Relaxed structures from a DFT study of gaseous Al(NH3); name: amminealuminium

They can include metastable forms and fragments. An ion may have rearranged or come apart. Learned potentials proposed many of the starting structures.

The cation of Al(NH3) (1 Al, 3 H and 1 N atoms, charge +1, singlet), relaxed in ωB97X-D3(BJ):
5
pbc="F F F"
Al -1.808 0.275 -0.723
N 0.182 -0.028 0.073
H 0.729 -0.689 -0.481
H 0.171 -0.395 1.026
H 0.726 0.836 0.105

The anion of Al(NH3) (1 Al, 3 H and 1 N atoms, charge -1, triplet), relaxed in ωB97X-D3(BJ):
5
pbc="F F F"
Al 0.781 0.087 -2.28
N -0.284 -0.037 0.857
H 0.666 -0.37 0.712
H -0.3 0.907 0.481
H -0.863 -0.588 0.231
